Relaxed structures: P3121 GeO2(10-11) on Fm-3m CdO(100)

1 cell of GeO2(10-11) on 3 of CdO(100), with [1-210] along [001]; the film is strained by −0.3% and −4.5% in the plane and +1.3% along its normal. The learned potential PET-MAD placed the film on the substrate, for up to three pairs of terminations. DFT then relaxed up to 6 Å on each side of the interface, with the rest of the substrate held and the rest of the film rigid, and the same atoms of each slab alone.

The interface (30 Cd, 18 Ge and 66 O atoms), relaxed in r2SCAN+rVV10:
114
Lattice="3.3274 3.3274 0 -6.6548 3.3274 0 0 0 56" pbc="T T F"
Cd -1.663 1.662 6.846
O -3.328 3.326 6.838
O 0 3.326 6.838
O 3.327 3.326 6.838
Cd -4.99 4.989 6.846
Cd -1.663 4.989 6.846
O -1.668 1.662 9.182
O 1.66 1.662 9.182
Cd -3.33 3.325 9.169
Cd -0.003 3.325 9.169
Cd 3.325 3.325 9.169
O -1.668 4.989 9.182
O 0 0 11.51
Cd -1.664 1.664 11.51
Cd 1.664 1.664 11.51
O -3.327 3.327 11.51
O 0 3.327 11.51
Cd -1.664 4.991 11.51
Cd 0 0 13.863
O -1.664 1.664 13.863
O 1.664 1.664 13.863
Cd -3.327 3.327 13.863
Cd 0 3.327 13.863
O -1.664 4.991 13.863
O 0 0 16.215
Cd -1.664 1.664 16.215
Cd 1.664 1.664 16.215
O -3.327 3.327 16.215
O 0 3.327 16.215
Cd -1.664 4.991 16.215
Cd 0 0 18.568
O -1.664 1.664 18.568
O 1.664 1.664 18.568
Cd -3.327 3.327 18.568
Cd 0 3.327 18.568
O -1.664 4.991 18.568
O 0 0 20.921
Cd -1.664 1.664 20.921
Cd 1.664 1.664 20.921
O -3.327 3.327 20.921
O 0 3.327 20.921
Cd -1.664 4.991 20.921
Cd 0 0 23.274
O -1.664 1.664 23.274
O 1.664 1.664 23.274
Cd -3.327 3.327 23.274
Cd 0 3.327 23.274
O -1.664 4.991 23.274
Cd -1.687 1.629 25.562
Cd 1.665 1.699 25.586
O 0.005 3.229 25.621
O -3.39 3.425 25.595
Cd -1.636 4.991 25.627
O -6.624 3.334 25.692
O -1.832 1.506 27.718
Cd -3.189 3.251 27.93
O -1.658 5.101 27.867
Cd 0.081 0.145 28.052
Cd -0.162 3.385 28.238
O -4.497 4.954 28.689
O -0.258 1.706 29.782
O 0.143 4.707 30.355
Ge -4.327 4.782 30.441
O -2.642 4.186 30.7
Ge -1.472 1.225 30.899
O -5.194 3.401 31.04
Ge -1.287 5.109 31.32
O 1.976 2.862 31.388
O -1.303 2.142 32.373
O -0.865 4.943 33.003
O -3.516 4.728 33.796
Ge -1.168 1.542 34.005
O 0.428 0.904 34.353
O 1.155 3.501 34.386
Ge -1.875 4.516 34.361
Ge 1.787 1.912 34.764
O -1.68 2.89 34.976
O -1.405 5.526 35.706
O -4.349 5.151 36.432
O -0.336 1.616 37.235
Ge -1.306 5.033 37.383
Ge 1.305 1.373 37.791
O -2.317 3.693 37.846
O 0.29 4.428 37.766
Ge -1.689 2.103 38.214
O -5.158 3.055 38.344
O 1.773 2.347 39.158
O -1.171 1.972 39.884
O -0.485 5.092 40.687
Ge -4.783 5.182 40.834
Ge -2.171 1.522 41.242
O -3.186 4.577 41.217
O -5.794 3.842 41.297
Ge -1.838 5.579 41.666
O 1.348 3.204 41.795
O -1.703 2.496 42.609
O -1.32 5.449 43.335
O -3.961 5.241 44.138
Ge -1.572 2.034 44.285
O 0.017 1.424 44.693
O 0.741 4.018 44.724
Ge -2.326 5.038 44.72
Ge 1.368 2.433 45.121
O -2.078 3.39 45.241
O -2.095 6.015 46.139
O 2.038 2.335 46.733
O -3.399 1.906 47.46
O -0.487 2.241 47.572
Ge -1.741 5.602 47.819
Ge 1.141 2.224 48.221
Ge -2.002 2.23 48.359
O -5.302 3.813 48.742
O -2.27 4.086 48.661
O 1.426 3.751 49.137

The strained slab of P3121 GeO2(10-11) alone (18 Ge and 36 O atoms), relaxed in r2SCAN+rVV10:
54
Lattice="3.3274 3.3274 0 -6.6548 3.3274 0 0 0 33.6" pbc="T T F"
O 0.134 1.609 7.241
O 0.199 4.872 7.596
O -2.87 4.584 7.683
Ge -4.715 4.843 8.019
Ge -1.398 1.33 8.151
Ge -1.34 5.096 8.523
O 1.933 3.029 8.808
O -5.038 3.435 8.902
O -1.3 2.223 9.638
O -0.905 4.724 10.188
O -3.533 4.781 11.04
Ge -1.192 1.572 11.263
O 0.406 0.941 11.604
Ge -1.898 4.51 11.603
O 1.136 3.534 11.661
Ge 1.769 1.943 12.017
O -1.748 2.889 12.249
O -1.413 5.52 12.947
O -4.358 5.145 13.673
O -0.344 1.609 14.476
Ge -1.314 5.027 14.623
Ge 1.297 1.367 15.031
O 0.282 4.421 15.006
O -2.326 3.687 15.086
Ge -1.697 2.097 15.455
O -5.166 3.049 15.585
O 1.765 2.341 16.398
O -1.179 1.966 17.124
O -0.493 5.086 17.927
Ge -4.791 5.176 18.075
Ge -2.179 1.516 18.483
O -5.802 3.836 18.537
O -3.195 4.57 18.457
Ge -1.846 5.573 18.906
O 1.34 3.198 19.036
O -1.711 2.49 19.849
O -1.328 5.443 20.575
O -3.969 5.235 21.378
Ge -1.581 2.028 21.525
O 0.008 1.418 21.933
O 0.733 4.011 21.965
Ge -2.334 5.032 21.96
Ge 1.36 2.427 22.361
O -2.086 3.384 22.481
O -2.103 6.009 23.38
O 2.03 2.329 23.974
O -3.408 1.9 24.701
O -0.496 2.235 24.812
Ge -1.749 5.596 25.06
Ge 1.133 2.218 25.462
Ge -2.01 2.224 25.599
O -2.279 4.08 25.901
O -5.311 3.807 25.983
O 1.418 3.745 26.378
